Relaxed structures from a DFT study of the C vacancy at the C core of the basal 90° Shockley partial in SiC (P63mc)

They can include metastable forms and reference structures, such as a clean host or a free molecule. Learned potentials proposed many of the starting structures, and made any amorphous part.

The defect in the dipole's cell (C447Si448), relaxed in r2SCAN:
895
Lattice="19.5527 -20.1928 -1.5565 17.7566 20.1928 1.5522 0 0 12.3107" pbc="T T T"
Si 8.981 -2.372 -0.165
C 17.58 -17.964 -0.025
Si 19.371 -17.34 -0.025
C 19.455 -15.447 -0.022
Si 15.939 -14.795 -0.017
Si 21.243 -14.821 -0.025
C 15.97 -12.904 -0.013
C 21.284 -12.919 -0.021
Si 14.206 -12.275 -0.01
Si 19.513 -12.287 -0.017
Si 24.854 -12.311 -0.025
C 14.205 -10.402 -0.006
C 19.522 -10.394 -0.011
C 24.867 -10.399 -0.017
Si 12.43 -9.79 -0.005
Si 17.744 -9.765 -0.007
Si 23.085 -9.755 -0.014
Si 28.434 -9.764 -0.016
C 12.414 -7.917 -0.004
C 17.722 -7.872 -0.002
C 23.078 -7.844 -0.007
C 28.444 -7.833 -0.009
Si 8.882 -7.331 -0.013
Si 14.173 -7.282 0.001
Si 19.491 -7.239 -0.003
Si 24.86 -7.198 -0.008
Si 30.237 -7.207 -0.018
C 8.887 -5.47 -0.028
C 14.13 -5.405 0.01
C 19.437 -5.349 0.002
C 24.831 -5.285 -0.001
C 30.264 -5.289 -0.022
Si 10.649 -4.883 0.001
Si 5.426 -4.786 -0.016
Si 15.873 -4.746 0.009
Si 21.202 -4.705 -0.002
Si 32.086 -4.69 -0.015
Si 26.621 -4.618 0.032
C 10.653 -3.055 0.014
C 5.518 -2.9 -0.016
C 15.763 -2.855 0.019
C 21.084 -2.809 -0.003
C 32.168 -2.784 -0.022
Si 13.973 -2.253 0.03
Si 3.801 -2.227 -0.009
Si 19.262 -2.196 0.006
Si 24.641 -2.114 0.016
Si 30.378 -2.108 -0.032
C 4.006 -0.332 0.005
C 19.048 -0.311 0.01
C 36.015 -0.302 -0.018
Si 17.23 0.311 0.029
C 26.565 -2.683 0.092
C 13.723 -0.369 0.065
Si 11.892 0.215 0.124
Si 27.168 0.538 0.372
Si 9.066 0.139 1.163
Si 25.076 0.537 1.408
C 8.9 2.046 1.438
C 20.233 -17.977 1.516
C 22.119 -15.463 1.514
C 16.806 -15.431 1.52
Si 18.584 -14.807 1.517
Si 23.919 -14.849 1.509
C 13.325 -12.882 1.529
C 18.623 -12.911 1.521
C 23.954 -12.938 1.515
Si 16.857 -12.281 1.525
Si 22.179 -12.294 1.519
C 11.549 -10.409 1.534
C 16.861 -10.397 1.53
C 22.192 -10.393 1.525
C 27.541 -10.412 1.522
Si 9.773 -9.802 1.532
Si 15.085 -9.776 1.533
Si 20.41 -9.76 1.528
Si 25.762 -9.755 1.523
C 9.767 -7.936 1.525
C 15.065 -7.893 1.537
C 20.393 -7.861 1.534
C 25.764 -7.832 1.53
Si 11.533 -7.325 1.54
Si 16.825 -7.256 1.538
Si 22.169 -7.224 1.532
Si 27.551 -7.188 1.534
C 6.289 -5.416 1.52
C 16.773 -5.37 1.544
C 22.12 -5.329 1.536
C 27.559 -5.268 1.547
Si 8.063 -4.808 1.51
Si 13.241 -4.787 1.549
Si 18.526 -4.724 1.541
Si 23.893 -4.675 1.537
Si 29.387 -4.656 1.531
C 2.905 -2.859 1.526
C 8.152 -2.896 1.469
C 18.407 -2.831 1.545
C 23.775 -2.78 1.54
C 29.457 -2.759 1.531
Si 6.438 -2.249 1.494
Si 21.937 -2.173 1.54
Si 33.122 -2.173 1.521
C 6.789 -0.394 1.479
C 1.353 -0.312 1.533
C 21.688 -0.291 1.538
C 33.364 -0.28 1.494
Si 3.161 0.309 1.532
Si 35.166 0.337 1.513
Si 29.927 0.395 1.521
C 3.352 2.201 1.526
Si 10.715 2.713 1.533
Si 5.176 2.806 1.514
Si 21.465 2.867 1.546
Si 31.858 2.894 1.539
C 10.667 4.63 1.537
C 5.245 4.703 1.521
C 16.061 4.71 1.549
C 31.92 4.78 1.54
Si 7.055 5.3 1.509
Si 12.454 5.298 1.546
Si 17.833 5.355 1.549
Si 28.424 5.459 1.549
C 7.078 7.224 1.526
C 12.437 7.215 1.544
C 17.796 7.251 1.547
C 28.425 7.324 1.547
Si 10.652 7.848 1.54
Si 16.01 7.868 1.546
Si 21.342 7.893 1.549
C 10.658 9.768 1.542
C 16.008 9.764 1.545
C 21.332 9.773 1.547
C 26.644 9.781 1.547
Si 14.23 10.4 1.544
Si 19.561 10.402 1.545
Si 24.87 10.393 1.547
C 14.255 12.308 1.545
C 19.58 12.294 1.543
C 24.87 12.263 1.541
Si 16.045 12.931 1.544
Si 21.356 12.911 1.542
C 16.103 14.826 1.544
C 21.405 14.794 1.54
Si 17.9 15.454 1.543
C 18.014 17.35 1.543
Si 16.263 17.996 1.542
C 11.511 -5.464 1.55
C 13.154 -2.896 1.565
Si 11.372 -2.321 1.563
Si 16.602 -2.216 1.557
Si 27.663 -2.092 1.607
C 10.97 -0.453 1.635
C 16.371 -0.331 1.574
Si 14.538 0.28 1.604
Si 19.887 0.33 1.551
C 14.371 2.173 1.564
C 19.721 2.222 1.551
C 30.082 2.289 1.556
C 24.908 2.388 1.556
Si 16.144 2.818 1.557
Si 26.66 2.993 1.604
C 21.393 4.752 1.55
C 26.663 4.849 1.576
Si 23.144 5.407 1.556
C 23.118 7.287 1.552
Si 26.65 7.919 1.554
C 28.156 -0.239 1.737
C 8.894 -5.47 3.05
C 5.542 -2.893 3.041
Si 24.682 -2.118 3.048
C 4.048 -0.336 3.047
C 24.407 -0.235 3.005
C 30.821 -0.248 3.011
Si 5.89 0.259 3.019
Si 32.566 0.361 3.045
C 6.077 2.149 3.035
Si 7.931 2.701 2.983
C 7.956 4.627 3.032
C 17.575 -17.963 3.054
Si 19.367 -17.339 3.052
C 19.452 -15.446 3.055
Si 15.949 -14.781 3.061
Si 21.24 -14.82 3.052
C 15.977 -12.897 3.065
C 21.282 -12.918 3.056
Si 14.208 -12.277 3.069
Si 19.511 -12.286 3.061
Si 24.856 -12.312 3.052
C 14.208 -10.405 3.072
C 19.521 -10.394 3.067
C 24.869 -10.4 3.061
Si 12.433 -9.796 3.073
Si 17.742 -9.766 3.07
Si 23.086 -9.755 3.064
Si 28.434 -9.762 3.063
C 12.421 -7.928 3.073
C 17.721 -7.873 3.076
C 23.078 -7.844 3.07
C 28.444 -7.832 3.073
Si 8.889 -7.332 3.059
Si 14.175 -7.285 3.076
Si 19.49 -7.24 3.074
Si 24.861 -7.199 3.069
Si 30.237 -7.207 3.074
C 14.135 -5.408 3.082
C 19.435 -5.351 3.079
C 24.833 -5.288 3.071
C 30.266 -5.29 3.082
Si 5.434 -4.781 3.055
Si 10.636 -4.841 3.086
Si 15.874 -4.746 3.084
Si 21.199 -4.706 3.076
Si 32.092 -4.697 3.07
Si 26.623 -4.62 3.076
C 10.622 -2.963 3.122
C 15.764 -2.853 3.093
C 21.077 -2.814 3.077
C 32.187 -2.802 3.073
C 26.572 -2.687 3.079
Si 8.914 -2.261 3.081
Si 13.969 -2.252 3.107
Si 3.819 -2.228 3.053
Si 19.259 -2.198 3.084
Si 30.416 -2.112 3.067
C 19.037 -0.314 3.082
C 36.008 -0.3 3.063
Si 0.512 0.324 3.073
Si 17.234 0.311 3.098
Si 22.55 0.362 3.056
C 11.648 2.097 3.096
C 17.064 2.204 3.092
C 22.351 2.249 3.087
C 32.71 2.256 3.07
C 27.525 2.378 3.15
Si 2.489 2.834 3.07
Si 13.439 2.769 3.1
Si 18.819 2.844 3.087
Si 24.068 2.932 3.105
Si 34.485 2.872 3.066
Si 29.276 2.999 3.092
C 13.367 4.67 3.087
C 18.737 4.732 3.086
C 24.028 4.804 3.105
C 29.299 4.852 3.083
Si 9.754 5.267 3.07
Si 15.149 5.33 3.088
Si 20.497 5.377 3.087
Si 25.781 5.448 3.11
Si 31.069 5.437 3.08
C 9.757 7.2 3.077
C 15.118 7.235 3.085
C 20.462 7.266 3.087
C 25.769 7.315 3.096
Si 7.979 7.858 3.069
Si 13.329 7.854 3.084
Si 18.682 7.881 3.085
Si 23.994 7.91 3.09
Si 29.309 7.92 3.086
C 13.332 9.763 3.083
C 18.675 9.769 3.084
C 23.986 9.778 3.085
Si 11.554 10.416 3.081
Si 16.901 10.401 3.083
Si 22.218 10.403 3.084
C 11.571 12.341 3.084
C 16.925 12.3 3.082
C 22.231 12.289 3.08
Si 18.707 12.924 3.082
Si 24.007 12.896 3.078
Si 13.37 12.95 3.082
C 18.765 14.814 3.081
C 13.417 14.851 3.082
Si 20.552 15.44 3.078
Si 15.228 15.468 3.082
C 15.335 17.367 3.08
Si 18.924 17.985 3.081
C 13.652 -0.374 3.154
Si 11.74 0.194 3.212
Si 27.875 0.565 3.443
Si 8.478 0.047 4.342
Si 29.971 0.54 4.469
C 8.823 2.006 4.481
C 20.233 -17.976 4.586
Si 22.04 -17.358 4.583
C 22.119 -15.462 4.586
C 16.804 -15.434 4.598
Si 18.583 -14.808 4.596
Si 23.919 -14.849 4.58
C 13.323 -12.89 4.608
C 18.623 -12.912 4.6
C 23.953 -12.938 4.588
Si 16.857 -12.281 4.605
Si 22.178 -12.293 4.595
C 11.551 -10.411 4.611
C 16.861 -10.397 4.61
C 22.192 -10.393 4.602
C 27.54 -10.412 4.598
Si 9.775 -9.807 4.607
Si 15.085 -9.775 4.611
Si 20.41 -9.759 4.606
Si 25.762 -9.754 4.601
C 9.77 -7.944 4.597
C 15.064 -7.892 4.616
C 20.394 -7.858 4.611
C 25.763 -7.83 4.608
Si 11.536 -7.33 4.608
Si 16.825 -7.256 4.616
Si 22.171 -7.221 4.61
Si 27.546 -7.179 4.613
C 11.521 -5.47 4.612
C 6.269 -5.445 4.596
C 16.773 -5.371 4.622
C 22.126 -5.324 4.613
C 27.537 -5.244 4.626
Si 8.039 -4.865 4.586
Si 13.259 -4.804 4.628
Si 18.526 -4.725 4.619
Si 23.904 -4.668 4.61
Si 29.342 -4.605 4.608
C 8.083 -3.008 4.569
C 2.914 -2.854 4.597
C 13.202 -2.925 4.649
C 18.408 -2.832 4.623
C 23.808 -2.764 4.603
C 29.339 -2.63 4.603
Si 6.401 -2.296 4.596
Si 16.607 -2.218 4.631
Si 21.947 -2.171 4.609
Si 33.133 -2.174 4.602
C 6.662 -0.41 4.595
C 1.389 -0.313 4.609
C 16.389 -0.332 4.634
C 21.687 -0.291 4.586
C 33.364 -0.281 4.599
Si 3.224 0.301 4.614
Si 19.885 0.329 4.611
Si 35.164 0.338 4.604
Si 25.116 0.388 4.604
C 3.376 2.192 4.606
C 14.388 2.175 4.634
C 19.715 2.222 4.625
C 24.955 2.287 4.636
C 30.14 2.391 4.619
Si 10.687 2.667 4.607
Si 5.207 2.78 4.598
Si 16.153 2.822 4.631
Si 21.458 2.867 4.623
Si 31.891 2.937 4.612
C 10.653 4.606 4.616
C 5.256 4.686 4.601
C 16.067 4.712 4.626
C 21.39 4.754 4.626
C 31.94 4.809 4.616
Si 7.065 5.286 4.585
Si 12.449 5.288 4.623
Si 17.836 5.357 4.625
Si 23.138 5.42 4.631
Si 28.424 5.449 4.632
C 7.081 7.216 4.603
C 12.434 7.209 4.622
C 17.798 7.253 4.624
C 23.114 7.295 4.628
C 28.425 7.317 4.627
Si 10.652 7.849 4.616
Si 16.012 7.87 4.623
Si 21.339 7.896 4.625
Si 26.651 7.918 4.631
C 10.658 9.769 4.619
C 16.008 9.766 4.621
C 21.331 9.775 4.621
C 26.645 9.779 4.624
Si 14.231 10.403 4.62
Si 19.561 10.404 4.622
Si 24.871 10.393 4.622
C 14.255 12.311 4.621
C 19.582 12.296 4.62
C 24.873 12.266 4.617
Si 16.045 12.932 4.62
Si 21.359 12.914 4.619
C 16.103 14.827 4.62
C 21.41 14.799 4.615
Si 17.901 15.455 4.619
C 18.014 17.353 4.619
Si 16.261 17.997 4.619
Si 11.443 -2.381 4.685
Si 27.38 -2.063 4.674
Si 14.572 0.282 4.653
Si 26.666 2.974 4.677
C 26.661 4.835 4.652
C 26.892 -0.231 4.8
C 11.027 -0.557 4.912
C 9.516 -0.583 5.671
C 17.579 -17.964 6.128
Si 19.37 -17.341 6.126
C 19.454 -15.447 6.131
Si 15.939 -14.795 6.138
Si 21.242 -14.821 6.127
C 15.971 -12.905 6.142
C 21.283 -12.919 6.133
Si 14.206 -12.276 6.145
Si 19.512 -12.286 6.138
Si 24.854 -12.31 6.127
C 14.207 -10.403 6.149
C 19.522 -10.394 6.144
C 24.867 -10.398 6.138
Si 17.743 -9.765 6.148
Si 23.085 -9.755 6.141
Si 28.434 -9.763 6.138
C 23.077 -7.843 6.148
C 28.444 -7.832 6.146
Si 8.889 -7.357 6.136
Si 24.86 -7.197 6.148
Si 30.237 -7.207 6.137
C 8.9 -5.51 6.119
C 30.264 -5.289 6.133
Si 5.419 -4.806 6.133
Si 32.086 -4.69 6.14
C 5.505 -2.919 6.125
C 32.167 -2.784 6.132
Si 8.993 -2.41 6.057
Si 3.805 -2.233 6.144
Si 30.378 -2.108 6.123
C 24.23 -0.259 6.108
C 36.022 -0.302 6.131
C 30.644 -0.216 6.076
Si 0.514 0.324 6.137
Si 22.484 0.352 6.136
Si 32.498 0.371 6.117
C 6.108 2.131 6.149
C 32.698 2.257 6.149
Si 7.965 2.683 6.079
Si 34.481 2.868 6.147
C 7.964 4.621 6.115
Si 9.759 5.273 6.146
Si 7.979 7.86 6.144
Si 12.432 -9.794 6.152
C 12.416 -7.922 6.154
C 17.722 -7.872 6.153
Si 14.175 -7.286 6.158
Si 19.491 -7.24 6.152
C 14.137 -5.41 6.169
C 19.437 -5.349 6.156
C 24.83 -5.285 6.154
Si 10.658 -4.902 6.167
Si 15.88 -4.75 6.166
Si 21.202 -4.705 6.152
Si 26.62 -4.618 6.187
C 10.672 -3.077 6.195
C 15.782 -2.859 6.177
C 21.084 -2.809 6.151
C 26.564 -2.683 6.248
Si 14.001 -2.257 6.189
Si 19.263 -2.197 6.16
Si 24.64 -2.114 6.171
C 13.79 -0.37 6.21
C 4.086 -0.343 6.179
C 19.047 -0.312 6.162
Si 5.97 0.237 6.207
Si 17.23 0.31 6.178
C 11.691 2.115 6.159
C 17.061 2.203 6.173
C 22.341 2.248 6.158
C 27.512 2.355 6.229
Si 13.463 2.792 6.167
Si 18.819 2.841 6.167
Si 24.062 2.936 6.159
Si 29.267 2.947 6.175
C 13.38 4.685 6.164
C 18.737 4.73 6.165
C 24.025 4.805 6.163
C 29.292 4.82 6.169
Si 15.157 5.337 6.163
Si 20.498 5.375 6.165
Si 25.78 5.445 6.184
Si 31.063 5.425 6.158
C 9.758 7.204 6.153
C 15.123 7.239 6.162
C 20.463 7.266 6.164
C 25.769 7.313 6.172
Si 13.333 7.857 6.159
Si 18.682 7.881 6.163
Si 23.994 7.908 6.167
Si 29.31 7.92 6.164
C 13.335 9.763 6.158
C 18.675 9.769 6.16
C 23.986 9.776 6.161
Si 11.556 10.412 6.158
Si 16.901 10.401 6.16
Si 22.214 10.398 6.161
C 11.577 12.33 6.162
C 16.925 12.3 6.159
C 22.224 12.279 6.158
Si 13.373 12.948 6.162
Si 18.707 12.924 6.158
Si 23.997 12.878 6.155
C 13.423 14.848 6.163
C 18.766 14.815 6.156
Si 20.554 15.441 6.153
Si 15.231 15.467 6.16
C 15.341 17.365 6.159
Si 18.931 17.985 6.154
Si 12.002 0.225 6.272
Si 27.168 0.538 6.528
Si 9.432 0.2 7.419
Si 8.034 -4.889 7.639
C 8.074 -3.046 7.566
C 33.364 -0.281 7.646
Si 25.076 0.536 7.563
C 8.973 2.088 7.578
C 20.229 -17.978 7.665
Si 22.035 -17.358 7.661
C 22.118 -15.462 7.664
C 16.806 -15.432 7.675
Si 18.584 -14.808 7.671
Si 23.917 -14.845 7.656
C 13.326 -12.883 7.685
C 18.624 -12.912 7.676
C 23.953 -12.935 7.666
Si 16.857 -12.281 7.68
Si 22.178 -12.293 7.672
C 11.55 -10.412 7.691
C 16.861 -10.398 7.685
C 22.192 -10.392 7.68
C 27.54 -10.411 7.676
Si 9.774 -9.808 7.689
Si 15.086 -9.778 7.69
Si 20.409 -9.76 7.684
Si 25.762 -9.755 7.678
C 9.768 -7.945 7.683
C 15.066 -7.895 7.695
C 20.392 -7.86 7.69
C 25.764 -7.832 7.685
Si 11.535 -7.331 7.7
Si 16.826 -7.257 7.695
Si 22.168 -7.224 7.688
Si 27.551 -7.188 7.689
C 6.26 -5.456 7.674
C 11.518 -5.473 7.713
C 16.776 -5.372 7.702
C 22.119 -5.329 7.692
C 27.559 -5.268 7.702
Si 13.249 -4.791 7.708
Si 18.529 -4.725 7.698
Si 23.893 -4.675 7.692
Si 29.388 -4.656 7.686
C 2.897 -2.866 7.676
C 13.179 -2.901 7.726
C 18.414 -2.832 7.703
C 23.774 -2.78 7.695
C 29.457 -2.759 7.686
Si 6.381 -2.359 7.674
Si 11.411 -2.315 7.723
Si 16.614 -2.217 7.716
Si 21.936 -2.173 7.695
Si 33.123 -2.174 7.674
C 1.353 -0.314 7.676
C 16.39 -0.332 7.732
C 21.686 -0.291 7.693
Si 3.162 0.305 7.678
Si 19.884 0.329 7.706
Si 35.166 0.337 7.662
Si 29.927 0.395 7.676
C 3.355 2.196 7.675
C 14.379 2.177 7.723
C 19.719 2.222 7.706
C 30.082 2.289 7.712
C 24.908 2.388 7.711
Si 5.184 2.795 7.665
Si 10.754 2.756 7.684
Si 16.149 2.822 7.714
Si 21.464 2.867 7.702
Si 31.858 2.894 7.694
C 5.249 4.696 7.67
C 10.687 4.657 7.692
C 16.065 4.713 7.705
C 21.393 4.752 7.705
C 26.663 4.848 7.732
C 31.92 4.78 7.695
Si 7.057 5.298 7.653
Si 12.468 5.314 7.701
Si 17.835 5.357 7.704
Si 23.144 5.407 7.71
Si 28.425 5.458 7.705
C 7.078 7.224 7.676
C 12.443 7.224 7.699
C 17.797 7.252 7.702
C 23.118 7.286 7.706
C 28.425 7.323 7.702
Si 10.654 7.851 7.694
Si 16.012 7.87 7.701
Si 21.341 7.891 7.703
Si 26.651 7.918 7.709
C 10.659 9.77 7.697
C 16.009 9.765 7.7
C 21.331 9.77 7.699
C 26.645 9.779 7.702
Si 14.231 10.401 7.699
Si 19.56 10.4 7.699
Si 24.869 10.387 7.7
C 14.255 12.308 7.7
C 19.577 12.291 7.697
C 24.869 12.256 7.694
Si 16.045 12.931 7.699
Si 21.353 12.905 7.696
C 16.103 14.825 7.698
C 21.399 14.788 7.692
Si 17.901 15.453 7.695
C 18.016 17.35 7.692
Si 16.266 17.996 7.693
Si 27.663 -2.092 7.763
C 11.18 -0.424 7.801
Si 14.571 0.285 7.764
Si 26.66 2.993 7.76
C 6.76 -0.523 7.864
C 28.156 -0.239 7.892
C 8.271 -0.535 8.632
Si 8.809 -2.36 9.097
Si 7.936 2.723 9.12
C 17.576 -17.964 9.209
Si 19.367 -17.34 9.207
C 19.453 -15.447 9.21
Si 15.95 -14.782 9.216
Si 21.241 -14.82 9.206
C 15.977 -12.897 9.22
C 21.283 -12.918 9.211
Si 14.209 -12.278 9.225
Si 19.511 -12.287 9.216
Si 24.855 -12.311 9.206
C 14.208 -10.406 9.229
C 19.521 -10.395 9.222
C 24.868 -10.399 9.216
Si 12.434 -9.797 9.23
Si 17.743 -9.766 9.226
Si 23.085 -9.755 9.219
Si 28.433 -9.763 9.219
C 12.421 -7.93 9.232
C 17.722 -7.874 9.232
C 23.078 -7.844 9.225
C 28.444 -7.832 9.229
Si 8.885 -7.34 9.217
Si 14.176 -7.286 9.234
Si 19.49 -7.24 9.23
Si 24.86 -7.199 9.224
Si 30.237 -7.207 9.23
C 8.883 -5.482 9.201
C 14.137 -5.408 9.241
C 19.436 -5.351 9.236
C 24.833 -5.288 9.227
C 30.266 -5.29 9.238
Si 5.413 -4.814 9.22
Si 10.622 -4.836 9.229
Si 15.877 -4.747 9.242
Si 21.2 -4.706 9.232
Si 32.092 -4.697 9.226
Si 26.623 -4.62 9.232
C 5.497 -2.936 9.217
C 10.576 -2.942 9.242
C 21.079 -2.814 9.234
C 32.188 -2.802 9.227
C 26.572 -2.687 9.235
Si 3.787 -2.243 9.215
Si 19.261 -2.198 9.243
Si 24.681 -2.118 9.203
Si 30.416 -2.112 9.222
C 3.965 -0.345 9.221
C 19.038 -0.314 9.243
C 36.002 -0.301 9.212
C 24.406 -0.235 9.161
C 30.822 -0.249 9.166
Si 5.756 0.246 9.239
Si 0.502 0.323 9.219
Si 22.548 0.362 9.211
Si 32.567 0.36 9.199
C 6.062 2.137 9.188
C 22.35 2.249 9.243
C 32.711 2.255 9.225
Si 18.819 2.844 9.245
Si 34.486 2.87 9.221
Si 29.276 2.999 9.247
C 7.952 4.642 9.177
C 13.374 4.68 9.244
C 18.737 4.732 9.243
C 29.299 4.851 9.239
Si 9.756 5.277 9.223
Si 15.154 5.335 9.245
Si 20.497 5.376 9.243
Si 31.07 5.436 9.235
C 9.758 7.205 9.232
C 15.121 7.238 9.241
C 20.462 7.265 9.242
Si 7.978 7.859 9.222
Si 13.332 7.859 9.24
Si 18.682 7.88 9.241
Si 23.994 7.907 9.246
Si 29.31 7.918 9.242
C 13.333 9.766 9.239
C 18.674 9.768 9.239
C 23.985 9.774 9.24
Si 11.554 10.417 9.237
Si 16.9 10.4 9.239
Si 22.212 10.394 9.239
C 11.571 12.342 9.239
C 16.923 12.299 9.238
C 22.219 12.274 9.235
Si 18.704 12.921 9.236
Si 23.992 12.87 9.233
Si 13.37 12.95 9.238
C 18.76 14.811 9.235
C 13.417 14.851 9.237
Si 20.546 15.432 9.232
Si 15.229 15.468 9.236
C 15.336 17.366 9.232
Si 18.919 17.982 9.231
C 15.773 -2.853 9.253
Si 13.984 -2.248 9.267
C 13.701 -0.367 9.325
Si 17.236 0.311 9.262
C 11.659 2.12 9.261
C 17.063 2.205 9.252
C 27.525 2.378 9.305
Si 13.448 2.782 9.262
Si 24.067 2.932 9.261
C 24.028 4.804 9.26
Si 25.781 5.447 9.266
C 25.769 7.314 9.252
Si 11.828 0.221 9.383
Si 27.875 0.565 9.599
Si 8.3 0.213 10.425
Si 29.972 0.54 10.625
C 20.23 -17.976 10.744
Si 22.035 -17.355 10.741
C 22.118 -15.46 10.742
Si 23.917 -14.844 10.736
C 23.953 -12.935 10.745
Si 8.02 -4.861 10.732
C 8.05 -3.003 10.685
Si 6.37 -2.285 10.749
C 21.688 -0.291 10.743
C 8.776 2.078 10.657
Si 5.183 2.799 10.742
C 5.248 4.698 10.748
Si 7.059 5.293 10.736
C 16.805 -15.434 10.754
Si 18.584 -14.809 10.752
C 13.322 -12.889 10.764
C 18.624 -12.912 10.755
Si 16.857 -12.281 10.76
Si 22.178 -12.293 10.75
C 11.549 -10.409 10.768
C 16.861 -10.397 10.765
C 22.192 -10.392 10.758
C 27.539 -10.413 10.754
Si 9.773 -9.802 10.767
Si 15.086 -9.775 10.767
Si 20.41 -9.759 10.761
Si 25.762 -9.754 10.756
C 9.765 -7.935 10.76
C 15.065 -7.891 10.773
C 20.394 -7.859 10.767
C 25.763 -7.83 10.763
Si 11.531 -7.323 10.762
Si 16.825 -7.255 10.772
Si 22.171 -7.222 10.765
Si 27.546 -7.179 10.768
C 6.26 -5.454 10.757
C 11.511 -5.46 10.76
C 16.773 -5.37 10.779
C 22.126 -5.324 10.769
C 27.537 -5.244 10.781
Si 13.25 -4.798 10.778
Si 18.526 -4.725 10.776
Si 23.904 -4.668 10.765
Si 29.342 -4.605 10.763
C 2.9 -2.861 10.761
C 13.178 -2.916 10.791
C 18.408 -2.832 10.782
C 23.809 -2.765 10.758
C 29.34 -2.63 10.758
Si 11.412 -2.361 10.807
Si 16.606 -2.216 10.793
Si 21.948 -2.171 10.766
Si 33.133 -2.174 10.757
Si 27.38 -2.063 10.829
C 6.553 -0.391 10.776
C 1.346 -0.314 10.764
C 16.388 -0.331 10.805
C 33.365 -0.282 10.754
Si 3.154 0.305 10.772
Si 14.569 0.285 10.833
Si 19.886 0.33 10.769
Si 35.163 0.337 10.759
Si 25.116 0.389 10.759
C 3.355 2.196 10.755
C 14.385 2.178 10.8
C 19.716 2.222 10.782
C 24.955 2.287 10.792
C 30.141 2.391 10.775
Si 10.667 2.679 10.766
Si 16.152 2.823 10.791
Si 21.458 2.867 10.779
Si 31.892 2.936 10.768
Si 26.667 2.974 10.833
C 10.647 4.614 10.771
C 16.066 4.713 10.783
C 21.39 4.754 10.782
C 26.661 4.835 10.807
C 31.94 4.809 10.771
Si 12.446 5.291 10.778
Si 17.836 5.357 10.782
Si 23.138 5.42 10.787
Si 28.424 5.448 10.788
C 7.08 7.22 10.757
C 12.433 7.212 10.776
C 17.798 7.253 10.78
C 23.114 7.295 10.785
C 28.425 7.316 10.783
Si 10.651 7.85 10.772
Si 16.012 7.87 10.78
Si 21.339 7.894 10.781
Si 26.651 7.917 10.788
C 10.658 9.769 10.774
C 16.008 9.765 10.778
C 21.329 9.771 10.779
C 26.645 9.778 10.782
Si 14.231 10.403 10.777
Si 19.559 10.4 10.778
Si 24.869 10.389 10.779
C 14.254 12.311 10.777
C 19.575 12.29 10.776
C 24.869 12.259 10.774
Si 16.045 12.931 10.776
Si 21.35 12.902 10.774
C 16.102 14.826 10.775
C 21.393 14.783 10.772
Si 17.899 15.453 10.774
C 18.011 17.351 10.772
Si 16.259 17.996 10.772
C 10.989 -0.532 11.009
C 26.892 -0.231 10.955
C 9.437 -0.562 11.633
C 30.645 -0.216 12.231
Si 7.911 2.712 12.235
C 24.231 -0.259 12.263
Si 0.503 0.324 12.303
Si 5.844 0.273 12.324
Si 22.486 0.353 12.292
Si 32.5 0.371 12.273
C 11.659 2.109 12.32
C 6.058 2.162 12.287
C 17.062 2.204 12.331
C 22.342 2.248 12.314
C 32.699 2.257 12.305
Si 13.444 2.783 12.326
Si 18.82 2.842 12.324
Si 24.063 2.936 12.314
Si 29.267 2.947 12.33
Si 34.482 2.868 12.303
C 7.95 4.635 12.28
C 13.37 4.679 12.319
C 18.737 4.73 12.321
C 24.025 4.806 12.319
C 29.292 4.82 12.324
Si 9.752 5.271 12.304
Si 15.151 5.333 12.32
Si 20.498 5.375 12.322
Si 25.781 5.445 12.34
Si 31.062 5.425 12.313
C 9.756 7.202 12.31
C 15.12 7.236 12.318
C 20.462 7.266 12.321
C 25.768 7.313 12.328
Si 7.977 7.859 12.301
Si 13.33 7.854 12.315
Si 18.682 7.88 12.32
Si 23.994 7.908 12.324
Si 29.309 7.921 12.319
C 13.333 9.761 12.315
C 18.674 9.768 12.318
C 23.985 9.776 12.319
Si 11.556 10.411 12.314
Si 16.9 10.4 12.317
Si 22.213 10.396 12.317
C 11.577 12.33 12.317
C 16.923 12.299 12.316
C 22.221 12.276 12.313
Si 13.372 12.947 12.318
Si 18.705 12.922 12.315
Si 23.993 12.874 12.313
C 13.422 14.847 12.319
C 18.761 14.813 12.314
Si 20.548 15.436 12.313
Si 15.231 15.467 12.316
C 15.341 17.365 12.315
Si 18.919 17.983 12.314
C 27.513 2.355 12.384
